Relaxed structures from a DFT study of CH3C(N)N adsorbed on Cu(111)

They can include metastable forms and reference structures, such as a clean host or a free molecule. Learned potentials proposed many of the starting structures, and made any amorphous part.

A slab (C2Cu64H3N2), relaxed in rev-vdW-DF2 with the first 32 atoms held:
71
Lattice="10.2041 0 0 -5.102 8.837 0 0 0 22.5" pbc="T T F"
Cu 1.276 0.736 6
Cu 3.826 0.736 6
Cu 6.378 0.736 6
Cu 8.929 0.736 6
Cu 0 2.946 6
Cu 2.551 2.946 6
Cu 5.102 2.946 6
Cu 7.653 2.946 6
Cu -1.276 5.155 6
Cu 1.275 5.155 6
Cu 3.826 5.155 6
Cu 6.378 5.155 6
Cu -2.551 7.364 6
Cu 0 7.364 6
Cu 2.551 7.364 6
Cu 5.102 7.364 6
Cu 0 0 8.083
Cu 2.551 0 8.083
Cu 5.102 0 8.083
Cu 7.653 0 8.083
Cu -1.276 2.209 8.083
Cu 1.275 2.209 8.083
Cu 3.826 2.209 8.083
Cu 6.378 2.209 8.083
Cu -2.551 4.418 8.083
Cu 0 4.418 8.083
Cu 2.551 4.418 8.083
Cu 5.102 4.418 8.083
Cu -3.827 6.628 8.083
Cu -1.276 6.628 8.083
Cu 1.276 6.628 8.083
Cu 3.826 6.628 8.083
Cu -0.026 1.488 10.136
Cu 2.528 1.492 10.146
Cu 7.617 1.466 10.132
Cu -1.287 3.716 10.132
Cu 1.26 3.716 10.124
Cu 6.344 3.701 10.146
Cu 2.507 5.917 10.135
Cu -3.854 8.111 10.146
Cu -1.296 8.113 10.15
Cu 3.789 8.097 10.124
Cu 5.089 1.485 10.187
Cu 3.817 3.688 10.163
Cu -2.568 5.896 10.187
Cu -0.06 5.899 10.197
Cu 5.093 5.897 10.163
Cu 1.239 8.149 10.197
Cu 7.723 2.906 12.06
Cu 3.758 0.74 12.195
Cu 8.939 0.705 12.157
Cu 1.243 0.755 12.217
Cu 0.033 2.953 12.157
Cu 2.507 2.974 12.196
Cu 1.23 5.181 12.214
Cu 3.747 5.201 12.198
Cu -2.588 7.422 12.194
Cu -0.041 7.388 12.218
Cu 2.506 7.39 12.214
Cu 5.056 7.388 12.196
Cu 4.989 2.991 12.268
Cu 6.282 5.229 12.267
Cu 6.35 0.733 12.446
Cu -1.287 5.181 12.446
N 6.306 2.352 13.551
N 7.493 4.412 13.555
C 7.221 3.197 14.105
H 8.219 1.697 15.286
C 7.957 2.762 15.346
H -1.348 3.371 15.501
H 7.29 2.893 16.212

A slab (C2Cu64H3N2), relaxed in rev-vdW-DF2 with the first 32 atoms held:
71
Lattice="10.2041 0 0 -5.102 8.837 0 0 0 22.5" pbc="T T F"
Cu 1.276 0.736 6
Cu 3.826 0.736 6
Cu 6.378 0.736 6
Cu 8.929 0.736 6
Cu 0 2.946 6
Cu 2.551 2.946 6
Cu 5.102 2.946 6
Cu 7.653 2.946 6
Cu -1.276 5.155 6
Cu 1.275 5.155 6
Cu 3.826 5.155 6
Cu 6.378 5.155 6
Cu -2.551 7.364 6
Cu 0 7.364 6
Cu 2.551 7.364 6
Cu 5.102 7.364 6
Cu 0 0 8.083
Cu 2.551 0 8.083
Cu 5.102 0 8.083
Cu 7.653 0 8.083
Cu -1.276 2.209 8.083
Cu 1.275 2.209 8.083
Cu 3.826 2.209 8.083
Cu 6.378 2.209 8.083
Cu -2.551 4.418 8.083
Cu 0 4.418 8.083
Cu 2.551 4.418 8.083
Cu 5.102 4.418 8.083
Cu -3.827 6.628 8.083
Cu -1.276 6.628 8.083
Cu 1.276 6.628 8.083
Cu 3.826 6.628 8.083
Cu 2.53 1.492 10.145
Cu 7.631 1.476 10.139
Cu -1.276 3.702 10.134
Cu 6.334 3.699 10.132
Cu -2.572 5.904 10.14
Cu -0.003 5.906 10.124
Cu 2.528 5.889 10.131
Cu 5.06 5.906 10.126
Cu -3.855 8.115 10.146
Cu -1.292 8.116 10.15
Cu -0.028 1.496 10.173
Cu 5.089 1.499 10.18
Cu 1.228 3.678 10.195
Cu 3.827 3.675 10.2
Cu 1.249 8.13 10.167
Cu 3.797 8.128 10.162
Cu 7.622 3.091 12.059
Cu 1.275 0.736 12.19
Cu 3.765 0.736 12.188
Cu 2.517 2.959 12.221
Cu -1.283 5.24 12.164
Cu 1.245 5.168 12.212
Cu 3.789 5.167 12.217
Cu 6.325 5.24 12.163
Cu 2.517 7.335 12.195
Cu -2.583 7.385 12.219
Cu -0.031 7.37 12.195
Cu 5.067 7.372 12.196
Cu 6.33 0.675 12.261
Cu 8.908 0.674 12.252
Cu -0.017 2.99 12.433
Cu 5.057 2.988 12.453
N 6.438 2.122 13.55
N 8.815 2.127 13.537
C 7.629 2.504 14.095
C 7.637 3.365 15.331
H -1.702 4.041 15.331
H 6.702 3.932 15.418
H 7.723 2.706 16.21

A slab (C2Cu64H3N2), relaxed in rev-vdW-DF2 with the first 32 atoms held:
71
Lattice="10.2041 0 0 -5.102 8.837 0 0 0 22.5" pbc="T T F"
Cu 1.276 0.736 6
Cu 3.826 0.736 6
Cu 6.378 0.736 6
Cu 8.929 0.736 6
Cu 0 2.946 6
Cu 2.551 2.946 6
Cu 5.102 2.946 6
Cu 7.653 2.946 6
Cu -1.276 5.155 6
Cu 1.275 5.155 6
Cu 3.826 5.155 6
Cu 6.378 5.155 6
Cu -2.551 7.364 6
Cu 0 7.364 6
Cu 2.551 7.364 6
Cu 5.102 7.364 6
Cu 0 0 8.083
Cu 2.551 0 8.083
Cu 5.102 0 8.083
Cu 7.653 0 8.083
Cu -1.276 2.209 8.083
Cu 1.275 2.209 8.083
Cu 3.826 2.209 8.083
Cu 6.378 2.209 8.083
Cu -2.551 4.418 8.083
Cu 0 4.418 8.083
Cu 2.551 4.418 8.083
Cu 5.102 4.418 8.083
Cu -3.827 6.628 8.083
Cu -1.276 6.628 8.083
Cu 1.276 6.628 8.083
Cu 3.826 6.628 8.083
Cu 5.07 1.48 10.145
Cu -1.298 3.681 10.139
Cu 3.794 3.691 10.145
Cu -2.585 5.911 10.14
Cu -0.003 5.918 10.11
Cu 2.538 5.909 10.125
Cu 1.258 8.123 10.124
Cu 3.811 8.12 10.13
Cu -0.028 1.508 10.19
Cu 2.524 1.48 10.153
Cu 7.623 1.498 10.155
Cu 1.226 3.678 10.187
Cu 6.359 3.695 10.171
Cu 5.092 5.892 10.157
Cu -3.831 8.099 10.189
Cu -1.323 8.101 10.185
Cu -1.211 5.23 12.066
Cu 3.782 0.749 12.221
Cu 8.891 0.715 12.187
Cu 1.246 0.753 12.22
Cu 6.327 0.751 12.19
Cu 5.034 2.942 12.196
Cu 2.508 2.953 12.22
Cu 1.306 5.197 12.172
Cu 3.785 5.161 12.195
Cu 0.018 7.426 12.172
Cu 2.521 7.385 12.201
Cu 5.033 7.398 12.192
Cu 7.579 2.902 12.265
Cu 6.275 5.158 12.266
Cu -0.02 2.973 12.445
Cu -2.566 7.394 12.446
N -1.45 3.718 13.577
N -2.632 5.785 13.57
C -1.712 4.941 14.117
H -0.005 4.855 15.432
C -0.968 5.374 15.355
H -0.824 6.462 15.363
H -1.575 5.106 16.235
